Relaxed surfaces of NdLuCa2Li2F12 (P3)

Miller indices refer to the conventional cell with roughly a = 5.7 Å, c = 7.2 Å. A slab's termination, or an adsorbate's site, needn't be the most stable one. Unless it was free, the lattice is the bulk crystal's, which may come from another functional.

A (10-10) slab (12 Ca, 72 F, 12 Li, 6 Lu and 6 Nd atoms), relaxed in r2SCAN with the first 44 atoms held:
108
Lattice="5.7336 0 0 0 14.6002 0 0 0 30.4163" pbc="T T F"
F 3.901 0.854 12.725
F 3.901 8.154 12.725
F 3.794 4.522 12.816
F 3.794 11.822 12.816
Li 0 3.692 13.166
Li 0 7.236 13.166
Li 0 10.992 13.166
Li 0 14.536 13.166
F 1.936 2.821 13.617
F 1.934 6.322 13.623
F 1.936 10.121 13.617
F 1.934 13.622 13.623
F 4.375 2.821 14.618
F 4.371 6.322 14.613
F 4.375 10.121 14.618
F 4.371 13.622 14.613
Nd 2.867 0.923 14.822
Lu 2.867 4.574 14.822
Nd 2.867 8.223 14.822
Lu 2.867 11.874 14.822
F 0.535 0.854 14.974
F 0.667 4.522 15.021
F 0.535 8.154 14.974
F 0.667 11.822 15.021
F 2.289 2.821 16.23
F 2.295 6.322 16.228
F 2.289 10.121 16.23
F 2.295 13.622 16.228
Ca 0 2.721 16.477
Ca 0 6.301 16.477
Ca 0 10.022 16.477
Ca 0 13.601 16.477
F 4.139 4.522 16.627
F 4.139 11.822 16.627
F 4.165 0.854 16.765
F 4.165 8.154 16.765
F 1.034 0.854 17.691
F 1.034 8.154 17.691
F 0.928 4.522 17.782
F 0.928 11.822 17.782
Li 2.867 3.692 18.132
Li 2.867 7.236 18.132
Li 2.867 10.992 18.132
Li 2.867 14.536 18.132
Li 1.265 2.759 7.771
F 1.416 0.935 7.874
F 1.404 4.566 7.93
F 1.343 11.819 8.006
F 5.122 2.865 8.471
Li 2.897 5.511 8.525
Li 2.833 10.881 8.522
Li 2.76 14.329 8.451
F 4.801 6.275 8.583
F 4.773 10.117 8.591
F 4.74 13.611 8.616
F 1.513 6.407 9.625
F 1.52 9.922 9.619
F 1.508 2.786 9.728
Lu 0.054 4.576 9.749
Lu 0.033 11.867 9.684
F 1.505 13.651 9.721
Nd 0.011 0.894 9.78
Nd 5.653 8.209 9.829
F 3.425 0.855 10.028
F 3.565 4.587 10.043
F 3.527 11.79 10.063
F 3.424 8.172 10.167
F 5.137 2.835 11.197
F 5.162 6.323 11.246
F 5.153 10.1 11.231
F 5.158 13.605 11.243
Ca 2.883 2.722 11.458
Ca 2.863 6.33 11.507
Ca 2.858 10.009 11.492
Ca 2.888 13.587 11.498
F 1.284 4.548 11.63
F 1.28 11.777 11.584
F 1.275 0.852 11.814
F 1.234 8.14 11.825
F 4.826 2.767 18.61
F 4.8 6.311 18.586
F 4.816 10.135 18.61
F 4.83 13.65 18.662
F 1.549 13.65 19.547
F 1.526 10.132 19.583
F 1.468 2.889 19.676
Lu 5.647 4.588 19.714
F 1.455 6.238 19.725
Nd 0.078 0.928 19.822
Nd 5.712 8.208 19.812
Lu 0.045 11.838 19.808
F 3.48 4.471 19.885
F 3.38 8.128 19.86
F 3.498 0.891 20.039
F 3.573 11.848 20.023
F 5.134 10.198 21.148
F 5.148 2.868 21.237
F 5.084 6.114 21.175
Ca 2.887 13.604 21.269
F 5.145 13.629 21.251
Ca 2.897 2.808 21.353
Ca 2.871 9.887 21.407
Ca 2.864 6.518 21.568
F 1.318 8.225 21.636
F 1.54 11.865 21.633
F 1.613 0.892 21.728
F 2.068 4.564 22.251
F 3.757 8.257 22.559

A (10-10) slab (6 Ca, 36 F, 6 Li, 3 Lu and 3 Nd atoms), relaxed in r2SCAN with the first 22 atoms held:
54
Lattice="5.7336 0 0 0 7.3001 0 0 0 30.3253" pbc="T T F"
F 3.901 0.854 12.634
F 3.794 4.522 12.725
Li 0 3.692 13.075
Li 0 7.236 13.075
F 1.936 2.821 13.526
F 1.934 6.322 13.532
F 4.375 2.821 14.527
F 4.371 6.322 14.522
Nd 2.867 0.923 14.731
Lu 2.867 4.574 14.731
F 0.535 0.854 14.883
F 0.667 4.522 14.93
F 2.289 2.821 16.139
F 2.295 6.322 16.137
Ca 0 2.721 16.386
Ca 0 6.301 16.386
F 4.139 4.522 16.536
F 4.165 0.854 16.674
F 1.034 0.854 17.6
F 0.928 4.522 17.691
Li 2.867 3.692 18.041
Li 2.867 7.236 18.041
F 1.704 4.544 7.905
F 4.906 2.827 8.386
F 4.907 6.283 8.38
Li 2.994 3.273 8.465
Li 2.993 5.829 8.456
F 1.58 2.613 9.501
Lu 0.152 4.555 9.541
F 1.573 6.468 9.497
Nd 5.703 0.902 9.745
F 3.609 4.557 9.78
F 3.473 0.895 10.019
F 5.182 2.879 11.03
F 5.183 6.252 11.026
F 1.395 4.515 11.338
Ca 2.901 2.699 11.507
Ca 2.9 6.324 11.501
F 1.241 0.843 11.679
F 4.82 2.794 18.427
F 4.816 6.33 18.435
F 1.486 2.803 19.457
F 1.48 6.341 19.464
F 3.347 0.865 19.62
Lu 0.042 4.561 19.731
Nd 5.67 0.913 19.801
F 3.54 4.514 19.777
F 5.132 2.941 21.035
F 5.118 6.164 21.034
Ca 2.871 2.634 21.244
Ca 2.868 6.459 21.259
F 1.387 0.904 21.55
F 1.591 4.554 21.521
F 3.938 0.903 22.131

A (01-12) slab (8 Ca, 48 F, 8 Li, 4 Lu and 4 Nd atoms), relaxed in r2SCAN with the first 28 atoms held:
72
Lattice="5.7336 0 0 0 12.3253 0 0 0 27.2" pbc="T T F"
F 5.156 8.14 11.656
F 2.295 1.888 11.775
Ca 0 2.076 11.939
Ca 2.867 8.28 11.882
Li 0 10.189 12.08
Li 2.867 3.963 12.166
Nd 0 5.881 12.351
Lu 2.867 12.044 12.351
F 3.401 5.963 12.497
F 0.667 12.174 12.51
F 1.936 10.036 13.049
F 4.801 3.789 13.173
F 4.139 1.143 13.462
F 1.298 7.406 13.558
F 4.375 10.842 13.642
F 1.504 4.588 13.76
F 0.928 2.074 14.145
F 3.901 8.152 14.107
F 2.289 12.141 14.597
F 5.162 5.889 14.716
Ca 0 12.281 14.823
Ca 2.867 6.076 14.88
Li 2.867 1.864 15.021
Li 0 7.963 15.107
Lu 0 3.72 15.292
Nd 2.867 9.882 15.292
F 0.535 9.964 15.438
F 3.533 3.85 15.451
F 4.354 2.955 7.907
F 1.441 8.983 8.013
F 3.713 0.078 8.289
F 0.696 6.391 8.262
F 2.207 4.209 8.838
Ca 5.717 4.26 9.02
F 5.13 10.242 8.978
Ca 2.871 10.338 9.029
Li 2.472 6.094 9.133
Li 5.379 12.099 9.339
Nd 2.914 1.96 9.364
Lu 0.064 8.129 9.402
F 3.616 8.139 9.393
F 0.597 1.989 9.495
F 4.776 5.984 10.157
F 1.904 12.088 10.197
F 1.328 9.463 10.62
F 4.191 3.377 10.695
F 1.524 6.848 10.682
F 4.367 0.592 10.821
F 1.029 4.142 11.228
F 3.793 10.389 11.24
F 4.819 1.702 15.995
F 1.925 7.775 16.068
F 1.27 5.167 16.496
F 1.491 2.556 16.565
F 4.196 11.379 16.589
F 4.345 8.599 16.658
F 1.176 12.232 17.027
F 3.936 6.111 17.101
F 5.072 3.795 17.621
Li 0.017 5.941 17.738
F 2.188 9.849 17.71
Li 2.913 12.117 17.738
Ca 2.79 3.927 17.877
Ca 5.629 9.93 17.985
Lu 2.805 7.664 18.135
Nd 0.011 1.522 18.207
F 3.45 1.504 18.332
F 0.665 7.68 18.347
F 2.433 5.809 19.102
F 5.386 11.81 19.178
F 1.326 2.923 19.313
F 4.087 8.783 19.311

A (0001) slab (4 Ca, 24 F, 4 Li, 2 Lu and 2 Nd atoms), relaxed in r2SCAN with the first 18 atoms held:
36
Lattice="5.7336 0 0 -2.8668 4.9654 0 0 0 28.3926" pbc="T T F"
Ca 2.867 1.655 11.48
F -0.578 1.902 11.58
F 1.509 3.514 11.58
F -0.931 4.515 11.58
Li 0 0 12.451
F 3.794 0.35 13.281
F 1.273 1.504 13.281
F 3.533 3.111 13.281
Lu 0 3.31 13.333
Ca 2.867 1.655 15.06
F -0.572 1.904 15.081
F 1.504 3.518 15.081
F -0.932 4.509 15.081
Li 0 0 15.995
F 3.901 0.441 16.913
F 1.298 1.367 16.913
F 3.401 3.158 16.913
Nd 0 3.31 16.982
F -0.636 1.728 7.83
F 1.688 3.55 7.83
F -1.052 4.652 7.83
Ca 2.867 1.655 7.992
Li 0 0 8.492
Nd 0 3.31 9.531
F 3.835 0.434 9.701
F 1.325 1.427 9.701
F 3.44 3.104 9.701
Ca 2.867 1.655 18.576
F -0.741 2.005 19.008
F 1.501 3.321 19.008
F -0.76 4.605 19.008
Lu 0 3.31 20.616
F 0.829 1.582 21.396
F -1.911 3.457 21.396
F 1.082 4.892 21.396
Li 0 0 21.529

A (10-11) slab (6 Ca, 36 F, 6 Li, 3 Lu and 3 Nd atoms), relaxed in r2SCAN with the first 20 atoms held:
54
Lattice="5.7336 0 0 2.8668 8.8288 0 0 0 29.2159" pbc="T T F"
F 0.928 1.143 12.043
F 4.375 7.553 12.576
F 4.165 4.718 13.245
Lu 5.734 0.058 13.73
F 4.801 2.178 13.722
Li 2.867 3.19 13.858
F 2.289 6.646 13.909
F 6.4 8.732 13.866
F 6.767 4.197 14.01
Ca 5.734 6.425 14.057
F 1.504 1.621 14.541
F 4.139 7.829 15.194
Nd 5.734 3.076 15.783
F 5.162 0.713 15.876
F 3.401 2.932 15.87
F 4.803 5.323 15.854
Li 2.867 6.297 15.971
Ca 2.867 0.556 16.07
F 6.661 7.18 16.149
F 7.242 4.76 16.682
Li 5.367 2.627 7.69
F 3.964 3.708 7.88
F 4.453 1.254 8.43
F 1.098 2.395 8.754
Lu 3.071 2.79 9.545
F 1.781 4.928 9.685
Ca 0.25 0.423 9.936
Li 5.702 5.717 9.883
F 3.925 7.066 9.923
F 2.479 0.719 10.114
F 4.452 4.455 10.426
F 4.572 1.981 10.892
Nd 2.88 5.867 11.603
F 7.655 8.117 11.629
F 2.343 3.423 11.687
F 6.274 5.743 11.817
Li 2.831 0.11 11.869
Ca 5.796 3.404 12.073
F 1.313 1.949 17.385
F 4.81 8.217 17.796
Lu 5.736 6.066 17.864
Li 5.748 0.5 17.957
F 5.119 3.907 17.985
F 3.532 5.937 17.997
F 3.945 1.397 18.069
Ca 2.845 3.611 18.195
F 7.204 7.722 18.566
F 7.178 5.169 19.32
F 0.578 0.222 19.849
Nd 2.873 0.304 19.828
F 5.024 6.758 19.955
Ca 2.778 6.836 20.08
F 2.736 2.524 20.16
F 7.066 8.064 21.302

A (11-21) slab (8 Ca, 48 F, 8 Li, 4 Lu and 4 Nd atoms), relaxed in r2SCAN with the first 28 atoms held:
72
Lattice="9.2825 0 0 -3.9703 8.3906 0 0 0 25.9143" pbc="T T F"
Li 3.491 3.667 10.962
F 5.345 4.633 11.124
Ca 4.527 6.929 11.304
F 0.376 7.357 11.312
F -2.33 6.83 11.589
F 6.599 2.232 11.71
F 3.883 1.801 11.835
Lu -0.373 2.195 11.935
F -1.177 4.371 12.038
Li 0.704 5.431 12.257
Ca 5.682 0.321 12.612
F 2.555 6.454 12.575
F 1.355 0.855 12.696
F 8.083 0.345 12.818
F 0.945 3.498 13.139
F 3.614 4.129 13.097
Nd 6.038 4.013 13.27
F 5.119 6.26 13.432
Li -2.25 7.302 13.631
F -0.396 8.267 13.793
Ca 2.756 2.173 13.972
F 7.888 2.601 13.98
F 5.182 2.075 14.257
F 0.858 5.867 14.378
F -1.858 5.436 14.504
Lu 3.168 5.83 14.604
F 2.365 8.006 14.706
Li 8.216 0.675 14.926
F 5.616 6.537 6.562
F 2.597 3.801 7.541
F 2.498 6.768 7.623
Nd 4.31 5.251 7.808
Li -2.611 7.528 7.752
F -0.819 4.443 7.88
F 1.591 0.9 8.387
Ca 0.74 3.082 8.518
F 5.657 3.63 8.731
F -0.909 7.027 8.959
F 5.717 6.508 9.177
F 4.626 0.709 9.311
Lu 1.307 6.978 9.361
Li 6.168 1.983 9.731
Ca -1.849 4.968 9.835
F -1.068 2.74 9.892
F 3.161 5.54 9.857
F 0.593 5.074 10.064
F 2.764 8.16 10.39
F 0.101 0.529 10.541
Nd 2.463 0.383 10.565
F 1.737 2.68 10.562
F 0.792 1.747 15.25
F 4.852 4.565 15.322
Ca -0.142 3.943 15.406
F 2.302 4.002 15.469
F 4.514 7.19 15.742
F -2.139 7.705 15.711
Nd 0.288 7.629 16.024
F 3.373 1.499 16.068
Li 5.713 2.225 16.257
F 7.013 3.515 16.397
Ca 6.321 5.679 16.713
F 2.163 6.241 16.691
F -0.598 5.648 16.854
F 5.85 0.546 17.155
Lu 1.466 0.944 17.199
F 8.575 1.136 17.176
Li 2.782 4.317 17.356
Ca 3.67 7.591 17.768
F 1.679 2.909 17.907
F 4.292 5.36 17.893
F -0.82 8.265 17.998
F -3.381 7.547 18.163
